Relaxed point defects in InS (Pnnm)

Each is one defect in a periodic cell, named by the atoms that it adds and removes. Nearby atoms may have rearranged, and its site needn't be the most stable one. Unless it was free, the lattice is the bulk crystal's, which may come from another functional.

Cd in place of one In atom (CdIn23S24, charge -1), relaxed in r2SCAN:
48
Lattice="9.4056 0 3.9635 4.7028 10.6599 0 0 0 11.8906" pbc="T T T"
S 2.232 1.667 2.05
In 2.929 4.047 1.992
In 6.455 6.586 1.973
S 7.271 8.968 1.98
In 0.627 1.258 3.949
S 9.183 3.655 3.945
In 5.283 1.277 3.967
S 4.513 3.679 3.968
S 4.929 7.023 3.977
S 9.633 7.003 3.978
In 8.847 9.389 3.953
In 2.943 4.074 5.931
In 7.652 4.061 5.899
S 7.272 8.986 5.929
S 11.938 8.962 5.936
S 2.164 1.688 5.957
S 6.826 1.685 5.967
In 6.488 6.597 5.951
In 11.186 6.583 5.955
In 5.246 1.289 7.931
S 9.17 3.632 7.912
S 4.5 3.692 7.9
S 4.931 7.025 7.929
S 9.62 6.993 7.937
In 8.835 9.387 7.913
In 13.5 9.405 7.894
In 0.626 1.258 7.959
S 2.228 1.67 9.863
S 6.813 1.676 9.916
In 2.911 4.054 9.877
In 7.624 4.051 9.898
In 6.453 6.587 9.929
In 11.168 6.597 9.913
S 7.265 8.965 9.882
S 11.949 8.983 9.89
Cd 0.66 1.243 11.902
In 5.242 1.282 11.897
S 9.174 3.633 11.879
S 4.459 3.669 11.871
S 4.905 7.009 11.898
S 9.61 7 11.886
In 8.801 9.393 11.88
In 13.497 9.407 11.891
S 11.932 8.966 13.845
S 6.816 1.686 13.867
In 7.65 4.062 13.888
In 11.167 6.59 13.871
In 13.558 9.465 15.838

Cd in place of one In atom (CdIn23S24, charge +1), relaxed in r2SCAN:
48
Lattice="9.4056 0 3.9635 4.7028 10.6599 0 0 0 11.8906" pbc="T T T"
S 7.173 9.013 1.959
In 3.016 4.082 2.078
In 6.542 6.594 2.076
S 2.296 1.661 2.176
In 0.575 1.289 4.005
In 5.298 1.279 4.007
S 4.575 3.699 4.025
S 9.081 3.827 3.982
S 4.899 7.005 3.974
S 9.613 7.087 3.971
In 13.015 8.705 3.957
In 4.165 9.399 4.003
In 8.725 9.461 3.956
S 7.192 8.991 5.944
S 6.896 1.622 5.974
S 2.161 1.704 5.975
In 7.553 4.042 5.981
In 2.941 4.088 5.955
In 10.99 6.486 6.035
In 6.435 6.585 5.966
S 11.844 8.944 6.049
In 0.589 1.293 7.936
In 5.295 1.273 7.94
S 4.572 3.698 7.88
S 9.18 3.66 7.913
In 4.178 9.402 7.872
In 8.74 9.44 7.935
S 4.898 7.005 7.956
S 9.511 7.018 8
S 2.295 1.664 9.789
In 3.029 4.083 9.838
In 6.577 6.596 9.825
S 6.843 1.669 9.937
In 7.652 4.038 9.906
In 11.152 6.612 9.924
S 7.146 9.032 9.906
S 11.954 8.988 9.897
In 5.302 1.252 11.923
Cd 1.099 1.847 11.933
S 4.459 3.63 11.905
S 9.171 3.66 11.909
S 5.026 6.802 11.888
S 9.525 7.025 11.86
In 8.733 9.431 11.873
In 11.016 6.492 13.81
S 11.861 8.945 13.752
S 6.859 1.634 13.913
In 7.583 4.028 13.864

Cd in place of one In atom (CdIn23S24, atomic moments summing to 0.6 μB), loosely relaxed in r2SCAN:
48
Lattice="9.4056 0 3.9635 4.7028 10.6599 0 0 0 11.8906" pbc="T T T"
In 2.911 4.041 1.978
In 6.474 6.578 2.01
S 7.226 8.98 1.962
S 2.195 1.644 2.051
S 4.496 3.668 3.947
In 0.607 1.27 3.98
In 5.287 1.275 3.963
S 9.164 3.689 3.951
S 4.91 7.014 3.98
S 9.627 7.035 3.969
In 8.796 9.411 3.952
S 6.852 1.674 5.948
In 2.941 4.078 5.927
In 7.642 4.065 5.92
In 11.181 6.593 5.946
S 7.241 8.991 5.935
S 11.963 8.996 5.941
S 2.174 1.688 5.957
In 6.473 6.596 5.953
In 0.61 1.269 7.927
In 5.27 1.288 7.925
S 9.187 3.65 7.911
S 4.495 3.684 7.906
S 4.919 7.014 7.93
S 9.629 7.018 7.929
In 8.806 9.405 7.917
In 13.522 9.405 7.934
S 2.204 1.637 9.859
S 6.836 1.668 9.915
In 2.911 4.038 9.882
In 7.634 4.044 9.886
In 6.474 6.579 9.9
In 11.17 6.601 9.919
S 7.234 8.976 9.899
S 11.939 8.99 9.893
Cd 0.663 1.323 11.899
In 5.282 1.271 11.902
S 4.461 3.648 11.877
S 9.182 3.648 11.867
S 4.942 6.95 11.9
S 9.634 7.025 11.914
In 4.134 9.321 11.874
In 8.793 9.406 11.883
In 13.525 9.405 11.855
S 11.967 8.993 13.84
S 6.854 1.672 13.882
In 7.651 4.058 13.868
In 11.184 6.589 13.891

Ca in place of one In atom (CaIn23S24, charge -1), relaxed in r2SCAN:
48
Lattice="9.4056 0 3.9635 4.7028 10.6599 0 0 0 11.8906" pbc="T T T"
In 6.427 6.622 1.947
In 2.975 4.06 2.04
S 7.27 8.998 1.955
S 2.282 1.679 2.153
S 9.156 3.885 3.933
In 8.855 9.421 3.94
In 0.617 1.25 3.996
In 5.321 1.291 3.973
Ca 10.024 1.407 4.007
S 4.589 3.708 3.998
S 4.936 7.049 3.971
S 9.607 7.038 3.967
S 6.927 1.677 5.941
In 2.974 4.078 5.937
In 7.63 4.106 5.922
S 7.279 9.027 5.925
S 2.179 1.695 5.97
In 11.12 6.549 5.969
In 6.489 6.646 5.958
S 11.856 8.917 5.967
In 0.628 1.24 7.945
In 5.287 1.28 7.915
S 9.171 3.632 7.915
S 4.569 3.699 7.883
S 4.932 7.038 7.939
In 8.85 9.38 7.911
In 13.447 9.407 7.875
S 9.555 6.957 7.955
S 2.282 1.655 9.807
S 6.841 1.666 9.912
In 2.974 4.043 9.864
In 7.626 4.057 9.896
In 6.458 6.593 9.938
In 11.137 6.574 9.905
S 7.283 8.969 9.899
S 11.916 8.964 9.886
In 5.303 1.24 11.91
S 4.476 3.612 11.897
S 9.176 3.618 11.874
S 4.849 6.886 11.879
S 9.547 6.922 11.862
In 8.864 9.349 11.89
In 13.453 9.4 11.899
In 7.617 4.107 13.847
S 11.817 8.912 13.772
S 6.898 1.683 13.897
In 11.115 6.531 13.85
In 13.501 9.344 15.797

Ca in place of one In atom (CaIn23S24, charge +1), relaxed in r2SCAN:
48
Lattice="9.4056 0 3.9635 4.7028 10.6599 0 0 0 11.8906" pbc="T T T"
S 2.1 1.651 1.976
In 2.963 3.964 1.988
In 6.428 6.607 2.001
S 7.252 8.984 1.974
S 9.257 4.035 3.944
In 8.778 9.489 3.917
In 0.679 1.326 4.01
In 5.335 1.322 3.979
Ca 9.581 1.413 3.962
S 4.556 3.697 3.953
S 4.913 7.032 3.986
S 10.128 7.279 3.953
In 12.483 8.488 3.96
In 4.243 9.453 4.062
S 7.035 1.677 5.88
In 3.005 4.114 5.945
In 7.712 4.129 5.929
S 7.318 8.974 5.909
S 2.267 1.719 5.963
In 6.466 6.593 5.955
In 11.13 6.457 6.238
S 11.853 8.99 6.242
In 4.277 9.457 7.824
In 0.712 1.333 7.928
In 5.395 1.295 7.921
S 4.6 3.685 7.897
S 9.215 3.687 7.937
S 4.944 7.031 7.924
In 8.834 9.454 7.926
S 9.502 7.009 8.048
S 6.912 1.692 9.936
In 3.035 3.975 9.894
In 7.658 4.092 9.913
In 6.545 6.645 9.863
In 11.188 6.629 9.929
S 11.982 9.009 9.907
S 7.209 9.061 9.885
S 2.153 1.665 9.956
S 9.513 7.018 11.815
In 5.378 1.264 11.927
S 4.552 3.645 11.916
S 9.224 3.69 11.874
S 4.934 6.931 11.868
In 8.785 9.449 11.875
In 11.183 6.46 13.577
S 11.894 8.992 13.56
In 7.688 4.144 13.861
S 7.005 1.696 13.957

Ca in place of one In atom (CaIn23S24, atomic moments summing to 0.5 μB), relaxed in r2SCAN:
48
Lattice="9.4056 0 3.9635 4.7028 10.6599 0 0 0 11.8906" pbc="T T T"
S 7.204 9.021 1.918
S 2.186 1.675 2.045
In 2.944 4.036 1.993
In 6.501 6.607 1.991
S 9.226 3.927 3.943
S 9.607 7.108 3.945
In 8.783 9.476 3.907
In 0.641 1.279 3.985
In 5.306 1.318 3.961
Ca 9.76 1.365 4.004
S 4.548 3.71 3.961
S 4.939 7.035 3.952
S 6.96 1.691 5.899
In 2.976 4.094 5.938
In 7.674 4.128 5.916
In 6.496 6.641 5.931
S 7.252 9.041 5.912
S 2.202 1.707 5.96
In 11.089 6.54 5.954
S 11.899 8.944 5.966
In 0.664 1.266 7.942
In 5.332 1.294 7.913
S 4.547 3.685 7.904
S 9.207 3.658 7.908
S 4.949 7.016 7.916
S 9.571 7.016 7.946
In 4.146 9.401 7.878
In 8.813 9.429 7.901
In 13.525 9.415 7.911
S 2.195 1.642 9.906
S 6.88 1.673 9.913
In 2.967 4.005 9.899
In 7.672 4.055 9.889
In 6.537 6.589 9.86
In 11.162 6.604 9.9
S 7.235 9.002 9.892
S 11.953 8.983 9.878
In 5.354 1.247 11.918
S 4.515 3.611 11.902
S 9.216 3.644 11.865
S 4.945 6.787 11.863
S 9.58 6.997 11.865
In 8.813 9.406 11.87
In 11.11 6.51 13.845
S 11.901 8.918 13.758
S 6.963 1.675 13.932
In 7.682 4.102 13.854
In 13.362 9.021 15.801

As in place of one S atom (AsIn24S23, charge +1), loosely relaxed in r2SCAN:
48
Lattice="9.4056 0 3.9635 4.7028 10.6599 0 0 0 11.8906" pbc="T T T"
S 7.206 9.019 1.837
In 6.345 6.658 1.913
S 2.139 1.706 2.048
In 3.063 4.055 2.012
As 9.671 6.662 3.946
S 4.864 7.062 3.944
In 8.616 9.327 3.929
In 13.377 9.318 3.927
In 5.316 1.165 3.977
S 4.553 3.579 3.997
S 9.08 4.417 3.962
S 6.988 1.665 5.876
In 2.953 4.032 5.93
S 11.861 8.964 5.907
S 2.08 1.686 5.968
In 7.458 4.136 6.015
In 6.31 6.643 5.999
S 7.162 9.002 5.976
In 11.229 6.514 6.062
In 5.404 1.222 7.88
S 4.58 3.598 7.854
S 9.146 3.71 7.882
In 8.835 9.387 7.891
In 13.443 9.438 7.893
In 9.887 1.323 7.959
S 4.823 7.048 8.007
S 9.625 6.999 7.959
S 2.154 1.702 9.938
S 6.924 1.675 9.9
In 3.11 4.038 9.878
In 7.644 4.093 9.9
In 6.476 6.628 9.91
In 11.204 6.572 9.896
S 7.309 8.996 9.91
S 11.932 8.986 9.899
S 4.813 6.972 11.824
In 0.95 0.846 11.943
In 5.438 1.226 11.932
In 9.949 1.309 11.936
S 4.584 3.593 11.906
S 9.161 3.69 11.903
S 9.661 6.945 11.871
In 8.97 9.339 11.85
In 13.471 9.444 11.895
In 7.51 4.155 13.779
In 11.311 6.513 13.761
S 11.837 8.993 13.852
S 6.965 1.702 13.967

As in place of one S atom (AsIn24S23, charge +3), relaxed in r2SCAN:
48
Lattice="9.4056 0 3.9635 4.7028 10.6599 0 0 0 11.8906" pbc="T T T"
In 3.085 6.355 1.857
S 2.059 1.482 1.995
In 3.13 3.654 1.959
In 6.61 6.552 2.009
S 7.529 8.834 2.079
S 4.834 7.041 3.856
In 9.901 1.375 3.954
S 4.597 3.56 3.981
S 9.208 3.813 3.973
In 5.431 1.205 4.066
In 4.212 9.482 4.121
In 8.566 9.576 4.23
As 10.197 7.641 5.457
In 2.917 3.996 5.846
S 2.027 1.667 5.931
In 7.617 4.123 5.941
S 11.927 9.11 5.891
S 6.992 1.698 6.012
In 6.241 6.546 6.013
S 6.78 9.03 5.974
S 9.48 7.303 7.585
S 4.474 3.638 7.83
In 5.301 1.265 7.885
In 9.829 1.429 7.915
S 9.172 3.837 7.919
S 4.654 7.006 8.016
In 8.414 9.611 7.964
In 11.177 6.561 9.594
S 6.917 1.615 9.837
S 11.865 8.973 9.815
S 2.063 1.6 9.898
In 2.959 3.897 9.865
In 7.578 4.028 9.908
In 6.366 6.52 9.889
S 7.103 8.913 10.012
S 9.707 6.906 11.672
In 5.383 1.14 11.832
S 4.573 3.515 11.779
In 9.859 1.299 11.881
S 9.129 3.678 11.874
In 8.916 9.28 11.863
In 13.311 9.46 11.883
S 4.912 7.088 12.001
In 11.609 6.493 13.302
S 6.883 1.592 13.894
In 7.623 3.985 13.88
S 11.746 8.906 13.91
In 13.473 9.493 15.7

As in place of one S atom (AsIn24S23, atomic moments summing to 0.5 μB), relaxed in r2SCAN:
48
Lattice="9.4056 0 3.9635 4.7028 10.6599 0 0 0 11.8906" pbc="T T T"
S 7.171 9.023 1.914
S 2.15 1.688 1.994
In 3.002 4.051 1.985
In 6.457 6.62 1.966
S 9.164 3.71 3.939
In 8.682 9.426 3.948
In 13.514 9.399 3.949
In 5.294 1.241 3.971
In 0.572 1.283 3.964
S 4.528 3.641 3.968
S 4.93 7.017 3.969
As 9.638 6.967 3.983
S 6.893 1.647 5.94
S 2.138 1.695 5.948
In 2.962 4.069 5.935
In 7.6 4.06 5.932
S 11.944 8.949 5.92
In 11.188 6.534 6.05
In 6.462 6.617 5.963
S 7.169 9.026 5.982
In 5.333 1.238 7.919
In 0.592 1.273 7.938
S 4.538 3.624 7.886
S 9.167 3.665 7.898
S 4.913 6.991 7.95
In 8.808 9.392 7.917
In 13.508 9.399 7.904
S 9.62 7.008 7.989
S 2.164 1.678 9.917
S 6.877 1.665 9.913
In 2.988 4.053 9.862
In 7.632 4.063 9.893
In 6.478 6.595 9.919
In 11.193 6.601 9.934
S 7.242 8.987 9.891
S 11.974 8.985 9.899
In 5.314 1.248 11.891
In 0.595 1.293 11.892
S 4.519 3.636 11.868
S 9.173 3.656 11.881
S 4.907 7.003 11.88
S 9.611 7.008 11.87
In 8.808 9.394 11.873
In 13.54 9.389 11.89
In 7.602 4.065 13.841
In 11.195 6.552 13.806
S 6.864 1.665 13.884
S 11.962 8.963 13.854

As in place of one S atom (AsIn24S23, charge +2, atomic moments summing to 0.6 μB), loosely relaxed in r2SCAN:
48
Lattice="9.4056 0 3.9635 4.7028 10.6599 0 0 0 11.8906" pbc="T T T"
S 7.307 8.991 1.919
In 3.053 4.037 2.004
In 6.426 6.632 1.978
S 2.125 1.684 2.07
S 4.87 7.064 3.932
In 8.362 9.991 3.942
In 5.46 1.393 3.962
S 4.593 3.729 3.99
S 9.136 3.975 3.953
As 9.503 6.24 3.965
In 13.406 9.304 3.951
S 2.087 1.67 5.902
S 6.985 1.654 5.944
In 2.937 4.035 5.927
In 6.373 6.642 5.93
S 11.797 8.93 5.87
S 7.257 8.996 5.934
In 7.5 4.106 6.011
In 11.131 6.504 6.082
In 5.36 1.245 7.925
In 0.58 1.253 7.945
In 9.797 1.327 7.943
S 4.553 3.625 7.857
S 9.173 3.738 7.882
In 8.852 9.4 7.922
In 13.377 9.416 7.872
S 4.908 7.016 7.976
S 9.586 6.998 7.999
S 2.185 1.691 9.922
S 6.933 1.698 9.896
In 3.09 4.035 9.885
In 7.668 4.114 9.902
In 6.514 6.639 9.923
In 11.204 6.573 9.912
S 7.303 9.019 9.919
S 11.92 8.981 9.916
In 0.864 0.966 11.917
In 5.415 1.236 11.893
S 4.574 3.619 11.906
S 9.233 3.661 11.866
S 9.62 6.95 11.862
S 4.903 6.978 11.873
In 8.963 9.36 11.854
In 13.481 9.385 11.914
In 7.584 4.107 13.734
In 11.19 6.518 13.776
S 6.999 1.673 13.893
S 11.84 8.952 13.887

As in place of one S atom (AsIn48S47, charge -1), relaxed in r2SCAN:
96
Lattice="9.4056 -10.6599 0 9.4056 10.6599 0 9.4056 0 11.8906" pbc="T T T"
As 9.292 -3.809 -0.001
In 11.029 -4.085 1.932
In 6.542 -4.02 1.946
S 11.569 -9.003 1.977
In 7.588 -6.619 1.986
In 12.327 -6.572 1.995
In 15.855 -4.055 1.98
S 11.928 -1.688 1.987
S 16.645 -1.658 1.969
S 7.173 -1.577 2.023
S 16.24 1.626 1.983
S 6.849 1.674 1.981
S 11.551 1.662 1.969
In 7.63 4.071 1.975
In 12.345 4.056 1.976
In 11.187 6.607 1.975
S 11.966 9.006 1.973
In 13.503 -1.289 3.949
In 18.224 -1.272 3.947
S 9.601 6.987 3.945
In 13.556 9.371 3.949
S 13.92 -6.987 3.971
S 9.563 -3.664 4.01
S 14.302 -3.684 3.972
In 8.792 -1.26 3.966
In 5.279 1.272 3.966
In 9.99 1.274 3.956
In 14.671 1.258 3.967
In 19.401 1.272 3.951
S 9.205 3.679 3.956
S 13.913 3.671 3.961
S 18.603 3.668 3.952
S 14.319 6.971 3.95
In 12.335 -6.595 5.935
In 17.033 -6.606 5.939
S 21.361 -1.65 5.924
S 16.639 -1.646 5.917
S 6.858 1.649 5.95
S 16.265 1.647 5.937
S 11.559 1.658 5.944
S 20.965 1.658 5.942
In 12.337 4.065 5.94
In 17.036 4.052 5.938
In 11.168 6.613 5.935
In 15.879 6.602 5.934
In 15.879 -4.055 5.951
In 11.165 -4.048 5.952
S 11.952 -1.651 5.953
S 7.231 -1.647 5.961
In 14.674 -9.404 7.921
S 13.911 -6.992 7.915
S 18.6 -6.994 7.924
S 9.599 -3.675 7.943
S 14.317 -3.689 7.935
S 18.967 -3.665 7.873
In 8.816 -1.273 7.931
In 13.551 -1.289 7.928
In 18.196 -1.26 7.916
In 22.911 -1.29 7.928
In 9.993 1.271 7.933
In 14.685 1.271 7.92
In 19.394 1.271 7.927
S 13.919 3.672 7.906
S 18.613 3.678 7.922
S 14.305 6.976 7.916
S 16.24 -9.033 9.905
In 16.993 -6.618 9.891
In 15.941 -4.02 9.936
S 11.967 -1.656 9.907
S 21.333 -1.689 9.887
S 16.577 -1.576 9.858
S 11.57 1.658 9.905
S 16.256 1.674 9.904
S 20.955 1.66 9.917
In 12.325 4.09 9.882
In 17.039 4.07 9.903
In 21.751 4.053 9.901
In 15.858 6.604 9.908
In 20.592 6.604 9.912
S 16.646 9.002 9.91
In 20.43 -4.084 9.952
In 19.4 -9.391 11.885
S 18.567 -7.015 11.884
S 14.318 -3.675 11.888
S 23.695 -3.678 11.888
In 13.55 -1.272 11.886
In 18.215 -1.276 11.886
In 22.87 -1.287 11.882
In 24.068 1.247 11.889
In 14.678 1.292 11.887
In 19.337 1.282 11.889
S 13.896 3.682 11.883
S 18.615 3.706 11.885
S 23.321 3.667 11.885
S 19.013 6.988 11.889
In 18.227 9.387 11.886

Na in place of one In atom (In23NaS24, charge -2), relaxed in r2SCAN:
48
Lattice="9.4056 0 3.9635 4.7028 10.6599 0 0 0 11.8906" pbc="T T T"
In 6.435 6.597 1.946
In 2.961 4.054 2.043
S 7.296 8.974 1.972
S 2.425 1.657 2.205
In 0.674 1.259 3.941
S 9.177 3.701 3.948
In 8.893 9.392 3.949
In 13.551 9.539 3.936
In 5.238 1.316 3.964
S 4.601 3.767 4.007
S 9.625 6.995 3.975
S 4.947 7.074 3.978
In 7.644 4.047 5.873
In 2.984 4.106 5.936
S 7.296 9.004 5.925
S 2.193 1.718 5.965
S 6.788 1.683 5.987
In 6.512 6.612 5.956
In 11.155 6.556 5.968
S 11.853 8.934 5.969
S 9.158 3.615 7.91
S 4.572 3.788 7.885
S 4.948 7.071 7.936
In 8.87 9.378 7.904
In 13.457 9.436 7.862
In 0.682 1.259 7.982
In 5.156 1.334 7.962
S 9.575 6.956 7.952
S 2.42 1.66 9.736
S 6.778 1.678 9.919
In 7.612 4.047 9.898
In 2.942 4.068 9.854
In 11.153 6.6 9.905
S 7.288 8.967 9.893
S 11.937 8.988 9.887
In 6.444 6.6 9.958
In 5.221 1.291 11.915
Na 0.948 1.357 11.922
S 9.161 3.611 11.888
S 4.452 3.679 11.882
S 4.866 6.979 11.895
S 9.569 6.952 11.863
In 8.847 9.374 11.888
In 13.465 9.435 11.917
S 11.834 8.952 13.793
S 6.801 1.694 13.88
In 7.656 4.077 13.918
In 11.142 6.572 13.853

Na in place of one In atom (In23NaS24), relaxed in r2SCAN:
48
Lattice="9.4056 0 3.9635 4.7028 10.6599 0 0 0 11.8906" pbc="T T T"
Na 0.578 1.263 0.02
In 2.964 3.98 2.015
In 6.447 6.573 2.005
S 7.251 8.966 1.979
S 2.303 1.626 2.078
S 9.277 3.83 3.937
In 8.773 9.502 3.922
In 0.727 1.334 3.972
In 5.292 1.351 3.974
S 4.589 3.763 3.976
S 4.931 7.052 3.988
S 10.105 7.264 3.966
In 12.468 8.534 3.966
In 4.25 9.472 4.049
S 6.921 1.666 5.933
In 3.018 4.146 5.944
In 7.725 4.057 5.86
S 7.304 8.966 5.908
S 2.269 1.748 5.966
In 6.496 6.562 5.954
In 11.112 6.454 6.239
S 11.833 8.98 6.253
In 4.273 9.477 7.838
In 5.283 1.345 7.92
S 9.193 3.665 7.921
S 4.607 3.77 7.892
S 4.95 7.052 7.917
In 8.821 9.463 7.926
In 0.746 1.343 7.964
S 9.485 7.009 8.05
S 2.326 1.649 9.86
S 6.827 1.699 9.93
In 2.989 4.003 9.866
In 7.633 4.066 9.905
In 6.527 6.634 9.868
In 11.185 6.652 9.921
S 11.989 9.029 9.904
S 7.184 9.054 9.881
S 9.5 7.03 11.799
In 5.272 1.316 11.919
S 4.497 3.712 11.894
S 9.189 3.67 11.883
S 4.934 6.982 11.881
In 8.76 9.465 11.866
In 11.141 6.475 13.588
S 11.871 8.988 13.558
S 6.876 1.687 13.9
In 7.702 4.076 13.925

Na in place of one In atom (In23NaS24, charge -1, atomic moments summing to 0.6 μB), relaxed in r2SCAN:
48
Lattice="9.4056 0 3.9635 4.7028 10.6599 0 0 0 11.8906" pbc="T T T"
S 7.235 8.999 1.948
In 2.948 4.052 2.022
In 6.512 6.583 2.003
S 2.385 1.661 2.152
In 0.701 1.297 3.95
In 8.817 9.446 3.942
In 5.234 1.341 3.964
S 9.228 3.697 3.961
S 4.581 3.779 3.989
S 4.952 7.067 3.969
S 9.618 7.057 3.966
In 7.676 4.048 5.87
In 2.992 4.135 5.94
In 6.516 6.599 5.945
S 7.261 9.014 5.93
S 2.223 1.74 5.965
S 6.818 1.681 5.969
In 11.118 6.551 5.972
S 11.902 8.956 5.976
S 9.189 3.643 7.905
S 4.562 3.79 7.9
S 4.959 7.057 7.931
In 8.816 9.434 7.917
In 13.54 9.451 7.907
In 0.711 1.294 7.973
In 5.193 1.353 7.956
S 9.584 7.022 7.958
S 2.383 1.654 9.792
S 6.805 1.685 9.925
In 7.652 4.039 9.896
In 2.943 4.051 9.878
In 6.52 6.593 9.893
In 11.18 6.637 9.908
S 7.227 9.004 9.909
S 11.975 9.015 9.889
Na 0.808 1.254 11.925
In 5.255 1.309 11.923
S 9.187 3.639 11.891
S 4.476 3.692 11.891
S 4.94 6.876 11.89
S 9.595 7.023 11.871
In 8.809 9.427 11.88
In 13.559 9.444 11.869
S 11.913 8.951 13.791
S 6.836 1.681 13.898
In 7.7 4.056 13.936
In 11.123 6.55 13.855
In 13.401 9.17 15.83

Pd in place of one In atom (In23PdS24, charge -1), loosely relaxed in r2SCAN:
48
Lattice="9.4056 0 3.9635 4.7028 10.6599 0 0 0 11.8906" pbc="T T T"
S 1.728 1.599 1.768
In 2.709 3.908 1.913
In 6.457 6.593 2.007
S 7.274 8.973 2.014
Pd 9.501 1.467 3.896
S 4.335 3.566 3.871
In 5.329 1.259 4.01
S 9.307 3.796 3.966
S 4.92 6.994 4.005
S 9.684 7.016 3.982
In 8.867 9.377 3.975
S 2.102 1.653 5.924
In 2.891 4.023 5.924
In 7.71 4.096 5.926
S 12.01 8.973 5.9
S 6.855 1.713 5.978
In 6.49 6.601 5.972
In 11.258 6.585 5.956
S 7.297 8.98 5.952
In 9.928 1.238 7.896
S 4.43 3.661 7.932
S 4.945 7.036 7.946
S 9.651 6.987 7.932
In 8.871 9.374 7.939
In 13.468 9.374 7.926
In 0.612 1.251 7.962
In 5.268 1.298 7.955
S 9.155 3.648 7.962
In 2.837 3.951 9.922
In 7.596 4.07 9.922
In 6.48 6.617 9.933
In 11.15 6.567 9.941
S 7.316 8.985 9.928
S 11.924 8.955 9.917
S 1.971 1.637 9.998
S 6.832 1.675 9.953
S 4.431 3.607 11.932
S 9.171 3.648 11.861
S 4.959 7.047 11.915
S 9.64 6.997 11.947
In 8.847 9.396 11.944
In 13.487 9.413 11.895
In 4.362 9.538 11.89
In 5.361 1.274 12.002
In 7.727 4.118 13.901
In 11.27 6.589 13.901
S 12.008 8.978 13.902
S 7.025 1.678 14.031

Pd in place of one In atom (In23PdS24, charge +1), loosely relaxed in r2SCAN:
48
Lattice="9.4056 0 3.9635 4.7028 10.6599 0 0 0 11.8906" pbc="T T T"
S 1.541 1.596 1.61
In 2.724 3.867 1.891
In 6.437 6.703 1.983
S 7.334 9.052 2.006
S 4.275 3.473 3.883
S 9.304 3.962 3.929
In 5.38 1.23 3.976
Pd 9.181 1.581 3.963
S 4.891 6.994 3.977
S 9.695 6.996 3.999
In 8.908 9.363 3.979
In 13.538 9.526 3.952
S 7.187 1.745 5.732
In 7.758 4.252 5.92
S 7.332 9.007 5.949
S 11.938 8.977 5.938
S 2.01 1.606 5.974
In 2.853 3.948 5.972
In 11.29 6.543 5.952
In 6.442 6.671 5.962
In 5.45 1.211 7.928
In 9.82 1.259 7.926
S 9.204 3.697 7.924
S 9.704 6.924 7.928
In 8.987 9.305 7.861
In 13.455 9.358 7.942
S 4.358 3.482 7.999
S 4.936 7.007 7.969
S 6.976 1.715 9.925
In 7.671 4.162 9.911
In 6.534 6.706 9.926
S 11.894 8.946 9.917
S 7.442 9.059 9.882
In 2.806 3.861 10.04
In 11.206 6.527 9.954
S 1.586 1.562 10.326
In 5.484 1.197 11.944
In 9.847 1.246 11.941
S 9.216 3.686 11.879
S 4.962 7.119 11.877
In 8.938 9.332 11.948
In 13.462 9.357 11.889
S 4.494 3.511 11.956
S 9.681 6.941 11.96
In 7.718 4.26 13.848
In 11.283 6.539 13.93
S 11.925 8.974 13.874
S 7.199 1.748 14.106

Pd in place of one In atom (In23PdS24, charge +3), loosely relaxed in r2SCAN:
48
Lattice="9.4056 0 3.9635 4.7028 10.6599 0 0 0 11.8906" pbc="T T T"
S 1.493 1.592 1.604
In 2.801 3.777 1.883
In 6.391 6.676 1.979
S 7.322 9.01 1.982
S 4.332 3.475 3.889
S 9.385 4.63 3.942
S 4.795 6.995 3.926
In 5.458 1.27 3.962
Pd 9.171 1.595 3.957
S 9.886 6.692 3.955
In 13.387 9.443 3.953
In 8.689 9.524 3.985
S 7.339 1.753 5.648
S 2.041 1.569 5.94
In 2.854 3.921 5.946
S 7.293 8.896 5.943
S 11.881 8.993 5.91
In 7.727 4.261 5.991
In 6.26 6.588 5.959
In 11.498 6.478 6.083
In 8.969 9.256 7.847
In 9.812 1.284 7.92
S 4.43 3.471 7.934
S 9.223 3.72 7.931
S 9.745 6.904 7.885
In 5.399 1.168 7.967
S 4.84 7.023 8.007
In 13.431 9.4 7.963
S 6.989 1.702 9.894
In 7.662 4.151 9.892
In 11.203 6.502 9.942
In 6.552 6.701 9.88
S 11.864 8.941 9.909
S 7.447 9.047 9.87
In 2.925 3.792 9.998
S 1.561 1.602 10.318
S 9.252 3.703 11.825
S 4.964 7.152 11.84
In 13.46 9.415 11.84
In 5.481 1.17 11.88
In 9.899 1.27 11.935
S 4.564 3.5 11.948
In 8.946 9.304 11.926
S 9.752 6.942 11.992
In 7.745 4.289 13.746
In 11.56 6.501 13.761
S 11.89 9.023 13.883
S 7.328 1.79 14.151

Pd in place of one In atom (In23PdS24, charge -3), loosely relaxed in r2SCAN:
48
Lattice="9.4056 0 3.9635 4.7028 10.6599 0 0 0 11.8906" pbc="T T T"
In 2.981 4.044 1.985
In 6.515 6.493 1.955
S 2.295 1.677 2.079
S 7.243 8.887 2.133
In 0.676 1.201 3.918
In 4.181 9.328 3.931
In 5.246 1.265 3.958
S 9.29 3.407 3.96
S 4.534 3.683 3.999
S 4.967 6.933 3.987
S 9.692 6.939 3.994
In 8.923 9.328 3.961
In 7.734 3.975 5.839
In 2.916 4.082 5.941
S 7.325 8.918 5.925
S 12.008 8.943 5.947
S 6.781 1.641 5.981
S 2.194 1.663 5.958
In 6.531 6.516 5.957
In 11.282 6.583 5.958
In 5.19 1.286 7.946
S 9.178 3.569 7.92
S 4.511 3.699 7.892
S 9.661 6.945 7.92
S 4.944 6.953 7.91
In 8.896 9.336 7.905
In 0.653 1.202 7.973
S 7.2 8.904 9.724
S 2.241 1.695 9.831
S 6.796 1.634 9.914
In 7.615 4 9.893
In 2.891 4.086 9.867
S 12.014 8.932 9.878
In 6.434 6.531 9.969
In 11.06 6.587 10.026
S 4.485 3.716 11.844
Pd 1.053 1.21 11.926
In 5.2 1.271 11.894
S 9.174 3.582 11.861
S 4.971 7.058 11.937
S 9.525 7.139 11.893
In 13.523 9.35 11.912
In 4.296 9.701 11.882
In 7.768 10.143 11.875
In 11.09 6.608 13.759
S 6.778 1.658 13.857
S 12.037 8.924 13.886
In 7.761 3.981 13.96
